Relaxed structures: CdTl4Sb4Se

In CdTl4Sb4Se, every Se atom was replaced by S or Te. Each began in the structure of CdTl4Sb4Se, and the atoms and the lattice relaxed within its symmetry.

CdTl4Sb4Se (R3m), relaxed in vdW-DF2 (VASP):
{"group": "R3m", "cell": {"a": 4.921, "c": 59.424}, "sites": [["Cd", "3a", 0, 0, 0.0007], ["Sb", "3a", 0, 0, 0.1472], ["Sb", "3a", 0, 0, 0.5494], ["Sb", "3a", 0, 0, 0.7452], ["Sb", "3a", 0, 0, 0.9514], ["Se", "3a", 0, 0, 0.3466], ["Tl", "3a", 0, 0, 0.1987], ["Tl", "3a", 0, 0, 0.3953], ["Tl", "3a", 0, 0, 0.6008], ["Tl", "3a", 0, 0, 0.7968]]}

CdTl4Sb4Se (R3m), relaxed in HSE12s (our DFT code):
{"group": "R3m", "cell": {"a": 4.658, "c": 56.684}, "sites": [["Cd", "3a", 0, 0, 0.0002], ["Sb", "3a", 0, 0, 0.1474], ["Sb", "3a", 0, 0, 0.5491], ["Sb", "3a", 0, 0, 0.7457], ["Sb", "3a", 0, 0, 0.9506], ["Se", "3a", 0, 0, 0.3477], ["Tl", "3a", 0, 0, 0.1985], ["Tl", "3a", 0, 0, 0.3958], ["Tl", "3a", 0, 0, 0.6001], ["Tl", "3a", 0, 0, 0.7969]]}

CdTl4Sb4Se (R3m), relaxed in optB88-vdW (CP2K):
{"group": "R3m", "cell": {"a": 4.774, "c": 57.746}, "sites": [["Cd", "3a", 0, 0, 0.001], ["Sb", "3a", 0, 0, 0.1473], ["Sb", "3a", 0, 0, 0.5493], ["Sb", "3a", 0, 0, 0.7454], ["Sb", "3a", 0, 0, 0.9513], ["Se", "3a", 0, 0, 0.3467], ["Tl", "3a", 0, 0, 0.1985], ["Tl", "3a", 0, 0, 0.3953], ["Tl", "3a", 0, 0, 0.6004], ["Tl", "3a", 0, 0, 0.797]]}

CdTl4Sb4S (R3m), relaxed in PBEsol (our DFT code):
{"group": "R3m", "cell": {"a": 4.623, "c": 55.779}, "sites": [["Cd", "3a", 0, 0, 0.9975], ["S", "3a", 0, 0, 0.6531], ["Sb", "3a", 0, 0, 0.0476], ["Sb", "3a", 0, 0, 0.2559], ["Sb", "3a", 0, 0, 0.4502], ["Sb", "3a", 0, 0, 0.8531], ["Tl", "3a", 0, 0, 0.2042], ["Tl", "3a", 0, 0, 0.3986], ["Tl", "3a", 0, 0, 0.6062], ["Tl", "3a", 0, 0, 0.8015]]}

CdTl4Sb4S (R3m), relaxed in HSE12s (our DFT code):
{"group": "R3m", "cell": {"a": 4.632, "c": 56.163}, "sites": [["Cd", "3a", 0, 0, 0.0018], ["S", "3a", 0, 0, 0.3478], ["Sb", "3a", 0, 0, 0.147], ["Sb", "3a", 0, 0, 0.5495], ["Sb", "3a", 0, 0, 0.7445], ["Sb", "3a", 0, 0, 0.9518], ["Tl", "3a", 0, 0, 0.1985], ["Tl", "3a", 0, 0, 0.3941], ["Tl", "3a", 0, 0, 0.6009], ["Tl", "3a", 0, 0, 0.7961]]}

CdTl4Sb4S (R3m), relaxed in HSE06 (our DFT code):
{"group": "R3m", "cell": {"a": 4.639, "c": 56.238}, "sites": [["Cd", "3a", 0, 0, 0.0017], ["S", "3a", 0, 0, 0.3477], ["Sb", "3a", 0, 0, 0.147], ["Sb", "3a", 0, 0, 0.5496], ["Sb", "3a", 0, 0, 0.7445], ["Sb", "3a", 0, 0, 0.9518], ["Tl", "3a", 0, 0, 0.1986], ["Tl", "3a", 0, 0, 0.3941], ["Tl", "3a", 0, 0, 0.601], ["Tl", "3a", 0, 0, 0.7961]]}

CdTl4Sb4S (R3m), relaxed in optB88-vdW (CP2K):
{"group": "R3m", "cell": {"a": 4.738, "c": 57.353}, "sites": [["Cd", "3a", 0, 0, 0.9973], ["S", "3a", 0, 0, 0.6534], ["Sb", "3a", 0, 0, 0.0471], ["Sb", "3a", 0, 0, 0.2563], ["Sb", "3a", 0, 0, 0.4498], ["Sb", "3a", 0, 0, 0.8531], ["Tl", "3a", 0, 0, 0.2046], ["Tl", "3a", 0, 0, 0.3981], ["Tl", "3a", 0, 0, 0.6068], ["Tl", "3a", 0, 0, 0.8014]]}

CdTl4Sb4Te (R3m), relaxed in PBEsol (our DFT code):
{"group": "R3m", "cell": {"a": 4.702, "c": 56.963}, "sites": [["Cd", "3a", 0, 0, 0.0022], ["Sb", "3a", 0, 0, 0.0511], ["Sb", "3a", 0, 0, 0.2526], ["Sb", "3a", 0, 0, 0.4517], ["Sb", "3a", 0, 0, 0.8521], ["Te", "3a", 0, 0, 0.6527], ["Tl", "3a", 0, 0, 0.2017], ["Tl", "3a", 0, 0, 0.401], ["Tl", "3a", 0, 0, 0.6014], ["Tl", "3a", 0, 0, 0.8014]]}

CdTl4Sb4Te (R3m), relaxed in vdW-DF2 (VASP):
{"group": "R3m", "cell": {"a": 4.972, "c": 60.359}, "sites": [["Cd", "3a", 0, 0, 0.0023], ["Sb", "3a", 0, 0, 0.0508], ["Sb", "3a", 0, 0, 0.2527], ["Sb", "3a", 0, 0, 0.4514], ["Sb", "3a", 0, 0, 0.852], ["Te", "3a", 0, 0, 0.6531], ["Tl", "3a", 0, 0, 0.2018], ["Tl", "3a", 0, 0, 0.4007], ["Tl", "3a", 0, 0, 0.6017], ["Tl", "3a", 0, 0, 0.8012]]}

CdTl4Sb4Te (R3m), relaxed in HSE12s (our DFT code):
{"group": "R3m", "cell": {"a": 4.693, "c": 57.72}, "sites": [["Cd", "3a", 0, 0, 0.0029], ["Sb", "3a", 0, 0, 0.0515], ["Sb", "3a", 0, 0, 0.2521], ["Sb", "3a", 0, 0, 0.4515], ["Sb", "3a", 0, 0, 0.8517], ["Te", "3a", 0, 0, 0.6522], ["Tl", "3a", 0, 0, 0.2016], ["Tl", "3a", 0, 0, 0.4012], ["Tl", "3a", 0, 0, 0.6018], ["Tl", "3a", 0, 0, 0.8013]]}

CdTl4Sb4Te (R3m), relaxed in HSE06 (our DFT code):
{"group": "R3m", "cell": {"a": 4.699, "c": 57.785}, "sites": [["Cd", "3a", 0, 0, 0.9971], ["Sb", "3a", 0, 0, 0.1483], ["Sb", "3a", 0, 0, 0.5485], ["Sb", "3a", 0, 0, 0.7479], ["Sb", "3a", 0, 0, 0.9485], ["Te", "3a", 0, 0, 0.3477], ["Tl", "3a", 0, 0, 0.1987], ["Tl", "3a", 0, 0, 0.3982], ["Tl", "3a", 0, 0, 0.5988], ["Tl", "3a", 0, 0, 0.7984]]}

CdTl4Sb4Te (R3m), relaxed in optB88-vdW (CP2K):
{"group": "R3m", "cell": {"a": 4.828, "c": 58.53}, "sites": [["Cd", "3a", 0, 0, 0.0022], ["Sb", "3a", 0, 0, 0.051], ["Sb", "3a", 0, 0, 0.2527], ["Sb", "3a", 0, 0, 0.4516], ["Sb", "3a", 0, 0, 0.8521], ["Te", "3a", 0, 0, 0.6529], ["Tl", "3a", 0, 0, 0.2018], ["Tl", "3a", 0, 0, 0.4009], ["Tl", "3a", 0, 0, 0.6016], ["Tl", "3a", 0, 0, 0.8013]]}

CdTl4Sb4Te (R3m), held on the lattice of CdTl4Sb4Se, relaxed in r2SCAN (our DFT code):
{"group": "R3m", "cell": {"a": 4.684, "c": 56.689}, "sites": [["Cd", "3a", 0, 0, 0.0022], ["Sb", "3a", 0, 0, 0.0512], ["Sb", "3a", 0, 0, 0.2526], ["Sb", "3a", 0, 0, 0.4517], ["Sb", "3a", 0, 0, 0.8522], ["Te", "3a", 0, 0, 0.6525], ["Tl", "3a", 0, 0, 0.2018], ["Tl", "3a", 0, 0, 0.401], ["Tl", "3a", 0, 0, 0.6012], ["Tl", "3a", 0, 0, 0.8015]]}

CdTl4Sb4Te (R3m), held on the lattice of CdTl4Sb4Se, relaxed in PBEsol (our DFT code):
{"group": "R3m", "cell": {"a": 4.655, "c": 56.146}, "sites": [["Cd", "3a", 0, 0, 0.998], ["Sb", "3a", 0, 0, 0.1478], ["Sb", "3a", 0, 0, 0.5483], ["Sb", "3a", 0, 0, 0.7473], ["Sb", "3a", 0, 0, 0.9489], ["Te", "3a", 0, 0, 0.3472], ["Tl", "3a", 0, 0, 0.1986], ["Tl", "3a", 0, 0, 0.3986], ["Tl", "3a", 0, 0, 0.599], ["Tl", "3a", 0, 0, 0.7983]]}

CdTl4Sb4Te (R3m), held on the lattice of CdTl4Sb4Se, relaxed in HSE12s (our DFT code):
{"group": "R3m", "cell": {"a": 4.662, "c": 56.66}, "sites": [["Cd", "3a", 0, 0, 0.0027], ["Sb", "3a", 0, 0, 0.0516], ["Sb", "3a", 0, 0, 0.2522], ["Sb", "3a", 0, 0, 0.4516], ["Sb", "3a", 0, 0, 0.8518], ["Te", "3a", 0, 0, 0.6524], ["Tl", "3a", 0, 0, 0.2016], ["Tl", "3a", 0, 0, 0.4011], ["Tl", "3a", 0, 0, 0.6017], ["Tl", "3a", 0, 0, 0.8012]]}

CdTl4Sb4Te (R3m), held on the lattice of CdTl4Sb4Se, relaxed in HSE06 (our DFT code):
{"group": "R3m", "cell": {"a": 4.668, "c": 56.727}, "sites": [["Cd", "3a", 0, 0, 0.0027], ["Sb", "3a", 0, 0, 0.0516], ["Sb", "3a", 0, 0, 0.2522], ["Sb", "3a", 0, 0, 0.4516], ["Sb", "3a", 0, 0, 0.8518], ["Te", "3a", 0, 0, 0.6525], ["Tl", "3a", 0, 0, 0.2016], ["Tl", "3a", 0, 0, 0.401], ["Tl", "3a", 0, 0, 0.6017], ["Tl", "3a", 0, 0, 0.8012]]}

CdTl4Sb4Te (R3m), held on the lattice of CdTl4Sb4Se, relaxed in optB88-vdW (CP2K):
{"group": "R3m", "cell": {"a": 4.775, "c": 57.745}, "sites": [["Cd", "3a", 0, 0, 0.002], ["Sb", "3a", 0, 0, 0.0509], ["Sb", "3a", 0, 0, 0.2529], ["Sb", "3a", 0, 0, 0.4514], ["Sb", "3a", 0, 0, 0.8521], ["Te", "3a", 0, 0, 0.653], ["Tl", "3a", 0, 0, 0.202], ["Tl", "3a", 0, 0, 0.4005], ["Tl", "3a", 0, 0, 0.6018], ["Tl", "3a", 0, 0, 0.8012]]}
